Relaxed surfaces of Pb3P2O8 (C2/c)

Miller indices refer to the conventional cell with roughly a = 11.2 Å, b = 8.8 Å, c = 9.0 Å, beta = 113.5°. A slab's termination, or an adsorbate's site, needn't be the most stable one. Unless it was free, the lattice is the bulk crystal's, which may come from another functional.

A (100) slab (32 O, 8 P and 12 Pb atoms), relaxed in r2SCAN:
52
Lattice="8.7913 0 0 0 9.0493 0 0 0 24.7158" pbc="T T F"
Pb 0.57 2.129 7.789
O 2.537 1.598 8.725
O 6.087 5.955 8.716
Pb 4.308 7.657 8.749
O 3.268 4.876 8.839
Pb 4.947 3.27 8.856
O 0.81 4.128 8.932
O 1.493 6.598 8.924
O 8.391 0.012 8.962
O 5.845 0.439 9
O 7.523 2.29 9.27
P 1.874 5.178 9.375
P 7.205 0.78 9.606
P 6.212 5.862 10.236
P 2.689 1.385 10.263
O 3.068 8.953 10.509
O 3.855 2.3 10.733
O 5.794 4.427 10.695
Pb 0.602 7.744 10.67
O 7.632 6.087 10.783
O 5.195 6.906 10.817
O 1.819 5.139 10.936
O 1.381 1.717 10.983
O 7.212 0.585 11.13
Pb 8.554 3.611 11.154
Pb 5.143 9.019 12.294
Pb 3.648 4.423 12.421
Pb 0.238 0.782 13.562
O 1.579 3.809 13.585
O 7.411 2.677 13.733
O 6.973 8.304 13.78
O 3.597 6.536 13.899
O 1.159 7.355 13.933
O 4.936 2.093 13.983
Pb 8.189 5.699 14.046
O 2.998 9.015 14.021
O 5.723 4.49 14.207
P 6.102 3.008 14.453
P 2.579 7.581 14.48
P 1.586 3.613 15.11
P 6.917 8.265 15.341
O 1.268 2.103 15.446
O 2.946 3.955 15.716
O 7.981 0.265 15.784
O 0.4 4.381 15.753
O 7.298 6.845 15.792
Pb 3.844 1.124 15.86
O 5.523 8.567 15.877
O 6.254 2.795 15.991
Pb 4.483 5.785 15.967
O 2.705 7.488 16
Pb 8.221 2.264 16.926

A (111) slab (48 O, 12 P and 18 Pb atoms), relaxed in r2SCAN:
78
Lattice="7.1584 0 0 -2.4555 12.3753 0 0 0 27.831" pbc="T T F"
Pb 3.767 3.701 7.469
O 4.818 0.99 7.658
O 0.187 11.991 7.832
O 4.02 6.372 7.925
Pb -0.077 0.426 8.098
O 3.639 10.287 8.287
P 3.583 0.603 8.505
O 1.751 7.334 8.734
O 2.83 1.955 8.796
O 2.287 4.843 8.826
Pb 1.385 9.711 8.818
P 2.855 6.302 8.928
O 5.399 3.931 9.007
Pb 5.825 6.697 9.655
P 4.24 10.105 9.704
O -1.749 9.14 9.804
O 1.614 12.314 9.833
O 6.685 1.913 9.97
O 4.719 11.542 10.133
P 5.937 3.249 10.271
O 3.518 6.458 10.348
O 3.052 9.699 10.63
Pb 2.341 3.297 10.91
O -0.23 4.239 10.924
O 4.812 2.897 11.272
Pb 5.57 0.417 11.569
Pb -0.295 10.863 11.891
O 0.691 8.278 12.002
O 5.751 6.839 12.102
Pb 3.068 7.875 12.314
O 2.328 1.364 12.443
P -0.527 7.865 12.862
O 1.787 4.82 12.959
O -1.357 9.15 13.143
O 0.004 2.116 13.214
Pb -0.545 4.513 13.222
O -1.83 12.072 13.234
P 1.166 1.144 13.441
O 1.198 11.282 13.656
O -0.104 7.174 14.175
P 2.383 4.937 14.39
Pb 4.094 1.568 14.609
O 3.545 3.965 14.617
O 2.923 6.385 14.597
O 2.45 9.307 14.688
O 1.762 1.261 14.872
P 1.62 10.591 14.969
O 1.221 4.717 15.388
Pb -1.975 10.582 15.517
O 2.501 11.617 15.729
O 0.402 10.178 15.829
Pb 1.389 7.593 15.94
Pb 5.137 5.664 16.262
O 5.895 3.184 16.559
O 3.779 1.842 16.907
Pb 1.208 2.784 16.921
O 5.2 8.757 17.201
O 4.733 11.998 17.483
P 4.771 2.832 17.56
O 3.533 6.914 17.698
O 4.022 4.167 17.861
O -0.521 6.142 17.998
O 2.843 9.316 18.027
P 4.012 8.352 18.127
Pb 2.427 11.759 18.176
O 5.308 2.15 18.824
P -1.762 12.155 18.903
O 1.262 1.238 19.005
O 0.719 4.126 19.035
Pb -0.292 8.745 19.013
O -0.658 11.122 19.097
P -0.034 5.478 19.325
O 4.613 8.169 19.544
Pb 3.626 5.655 19.733
O 4.232 12.085 19.906
O 0.907 6.465 19.999
O 5.889 5.091 20.173
Pb -0.219 2.38 20.362

A (11-1) slab (32 O, 8 P and 12 Pb atoms), relaxed in r2SCAN:
52
Lattice="7.1584 0 0 1.183 9.4657 0 0 0 26.5264" pbc="T T F"
O 1.831 6.613 7.429
O 4.032 0.339 8.333
O 0.849 4.368 8.333
Pb 3.924 7.675 8.413
O 5.913 2.091 8.5
P 1.334 5.841 8.626
Pb 5.68 4.371 8.703
P 4.76 1.331 9.214
Pb 1.477 2.047 9.152
O 7.241 6.496 9.29
O 2.539 5.785 9.618
O 3.749 2.425 9.732
O 2.804 8.903 10.114
O 5.36 0.664 10.497
O 4.738 7.487 10.776
O 5.99 4.03 10.914
O 1.183 3.035 11.205
Pb 7.125 7.734 11.258
P 3.571 8.354 11.354
P 7.204 3.879 11.846
Pb 2.989 5.097 11.778
O 7.809 5.25 12.226
O 2.645 7.414 12.172
Pb 4.456 1.81 12.319
O 4.06 9.461 12.283
O 6.695 3.154 13.115
O 5.862 0.253 13.411
Pb 0.943 1.597 14.208
O 2.522 3.413 14.243
O 5.93 7.623 14.301
O 3.936 5.459 14.354
Pb 3.593 7.776 14.749
P 6.536 8.995 14.68
P 3.01 4.52 15.172
O 4.215 0.373 15.322
Pb 6.615 5.14 15.269
O 7.75 8.844 15.612
O 1.843 5.386 15.75
O 7.197 2.744 16.029
O 3.777 3.971 16.412
O 1.649 0.983 16.794
O 4.042 7.088 16.908
O 6.499 6.377 17.237
P 0.638 2.077 17.313
Pb 3.921 1.361 17.374
Pb 8.06 8.503 17.823
P 5.247 7.033 17.9
O 6.644 1.317 18.026
Pb 2.657 5.199 18.114
O 1.367 3.069 18.194
O 5.732 8.506 18.193
O 4.75 6.26 19.097

A (31-1) slab (48 O, 12 P and 18 Pb atoms), relaxed in r2SCAN:
78
Lattice="9.5393 0 0 -2.3251 12.4005 0 0 0 25.9205" pbc="T T F"
O 2.803 7.39 7.505
Pb -0.553 10.842 7.526
Pb 1.892 4.954 7.835
O 1.35 9.519 7.863
O 1.097 12.368 8.045
O 2.825 2.493 8.118
P 1.82 8.107 8.389
O 0.612 7.151 8.586
P 2.752 1.17 8.834
O -0.037 4.338 9.02
O 1.304 0.634 9.071
O -1.362 9.718 9.337
Pb 2.372 10.983 9.617
Pb 8.133 6.802 9.721
O 2.438 8.481 9.782
O 3.49 1.239 10.209
O 2.098 4.816 10.192
P 0.603 4.411 10.42
O 8.181 0.43 10.695
Pb 4.441 3.34 10.743
P -0.788 9.831 10.775
O 0.438 10.761 10.801
Pb 5.414 10.02 11.123
O -0.118 5.551 11.212
Pb 0.822 0.777 11.334
O 6.631 2.377 11.328
O 0.466 3.138 11.252
O 6.019 7.768 11.262
O -0.446 8.405 11.261
O 6.34 5.311 11.424
P 7.165 0.974 11.717
O -1.873 10.449 11.688
Pb 1.891 7.418 11.801
O 3.708 12.35 11.838
P 5.784 6.549 12.168
O 2.972 9.511 12.398
O 4.274 6.345 12.491
Pb 7.795 3.976 12.758
O 3.883 2.649 12.854
O 7.932 1.175 13.066
Pb 1.695 12.248 13.163
O 5.216 9.879 13.43
O 6.518 6.714 13.522
P 3.706 9.675 13.752
O 5.781 3.875 14.083
Pb 7.599 8.807 14.12
P 4.65 2.851 14.204
O 1.824 5.776 14.232
O 3.15 10.914 14.496
O 5.184 1.447 14.592
Pb 1.453 3.048 14.587
O 1.81 0.687 14.669
O 0.396 7.82 14.66
O 3.471 8.457 14.659
O 0.068 10.673 14.709
Pb 4.075 6.205 14.798
O -0.487 5.464 15.12
P 0.738 6.394 15.146
Pb 7.374 0.485 15.177
O 3.634 3.394 15.225
P -0.652 11.814 15.501
O 8.325 2.585 15.711
O 7.391 11.408 15.729
O 7.052 7.744 16.139
Pb 1.357 9.423 16.2
Pb 7.118 5.242 16.304
O 1.312 6.507 16.584
O 0.971 3.191 16.849
O -0.013 11.887 16.9
P -0.476 2.655 17.087
O -0.662 9.074 17.334
P 7.67 8.118 17.531
O 8.99 1.331 17.802
O 8.393 3.856 17.876
O 8.14 6.706 18.058
Pb -1.941 11.27 18.086
Pb 0.503 5.383 18.394
O 6.686 8.835 18.416

A (001) slab (32 O, 8 P and 12 Pb atoms), relaxed in r2SCAN:
52
Lattice="7.1584 0 0 -1.76 6.9386 0 0 0 29.9561" pbc="T T F"
O 6.873 0.811 7.487
Pb -1.049 5.708 7.533
O 4.138 4.487 7.845
O 0.868 3.017 8.181
P 0.453 1.62 8.585
O 1.666 0.735 9.045
Pb 4.166 1.428 9.051
P 3.816 4.969 9.264
O 2.67 5.995 9.313
O 6.631 1.737 9.82
O 5.174 5.568 9.759
O 3.369 3.796 10.191
Pb 0.844 4.38 10.305
O 4.18 1.306 11.376
Pb 0.328 0.296 11.485
O 1.319 2.936 12.135
O 1.19 6.113 12.099
P 4.12 0.117 12.384
O 3.685 6.278 12.424
Pb 3.842 3.431 12.63
O -0.9 4.046 12.596
P 0.207 3.16 13.213
O -0.332 1.768 13.577
O 3.836 0.811 13.755
O 0.817 3.875 14.44
Pb 0.005 6.006 14.602
Pb 5.482 0.863 15.354
O 4.671 2.994 15.516
O 1.652 6.058 16.201
O 5.82 5.101 16.379
P 5.281 3.708 16.743
Pb 1.646 3.438 17.327
O 6.388 2.823 17.36
O 1.803 0.591 17.532
P 1.368 6.752 17.572
O 4.169 3.933 17.821
O 4.298 0.756 17.857
Pb 5.16 6.573 18.471
O 1.308 5.563 18.58
Pb 4.644 2.489 19.651
O 2.119 3.073 19.766
O -1.144 5.132 20.136
O 0.313 1.301 20.197
O 2.818 0.874 20.644
P 1.672 1.9 20.692
Pb 1.322 5.441 20.905
O 3.822 6.134 20.911
P 5.035 5.249 21.371
O 4.62 3.852 21.775
O 1.35 2.382 22.111
Pb 6.537 1.161 22.423
O -1.385 6.058 22.469

A (100) slab (48 O, 12 P and 18 Pb atoms), relaxed in r2SCAN with the first 28 atoms held:
78
Lattice="8.7913 0 0 0 9.0493 0 0 0 29.8637" pbc="T T F"
Pb 3.612 4.459 12.358
Pb 5.179 8.984 12.358
O 1.792 3.765 13.755
O 6.999 8.289 13.755
Pb 0.381 0.971 13.911
Pb 8.41 5.495 13.911
O 5.117 1.966 14.032
O 7.556 2.708 13.953
O 3.675 6.491 14.032
O 1.235 7.232 13.953
O 5.765 4.408 14.205
O 3.026 8.933 14.205
P 6.18 2.96 14.568
P 2.612 7.485 14.568
P 1.784 3.63 15.295
P 7.007 8.154 15.295
O 1.37 2.182 15.659
O 7.422 6.707 15.659
O 8.07 0.099 15.831
O 0.721 4.624 15.831
O 3.16 3.883 15.91
O 5.631 8.407 15.91
Pb 4.014 1.095 15.953
Pb 4.777 5.619 15.953
O 6.188 2.826 16.109
O 2.603 7.35 16.109
Pb 8.008 2.131 17.506
Pb 0.783 6.656 17.506
Pb 0.534 2.119 7.779
O 2.494 1.586 8.718
O 6.013 5.971 8.706
Pb 4.832 3.272 8.833
Pb 4.185 7.633 8.785
O 8.318 0.016 8.94
O 5.759 0.418 8.913
O 0.729 4.121 8.979
O 3.177 4.894 8.954
O 1.392 6.603 9.038
O 7.421 2.288 9.182
P 7.102 0.775 9.535
P 1.769 5.183 9.472
P 6.155 5.853 10.221
P 2.62 1.383 10.266
O 2.995 8.958 10.534
O 5.778 4.391 10.647
O 3.77 2.318 10.737
O 7.563 6.098 10.781
O 5.11 6.853 10.833
Pb 0.479 7.826 10.755
O 1.29 1.713 10.946
O 1.695 5.098 11.03
O 7.097 0.625 11.065
Pb 8.394 3.504 11.071
O 6.09 1.441 18.799
O 2.7 6.016 18.834
Pb 4.793 7.61 18.793
O 3.105 0.352 18.918
O 8.077 4.261 19.031
Pb 3.917 3.289 19.108
O 5.624 5.017 19.083
O 0.625 8.797 19.126
O 7.409 6.724 19.216
O 1.401 2.156 19.33
P 1.776 0.682 19.598
P 7.032 5.262 19.643
P 6.085 1.29 20.329
P 2.627 5.932 20.392
O 5.766 8.827 20.681
O 3.003 4.512 20.826
O 4.869 2.049 20.924
O 1.219 6.221 20.91
O 3.666 6.994 20.884
O 7.428 1.647 20.951
Pb 8.355 7.843 21.031
O 1.902 0.48 21.145
Pb 0.21 3.482 21.078
O 7.174 5.144 21.158
Pb 3.862 8.996 22.085
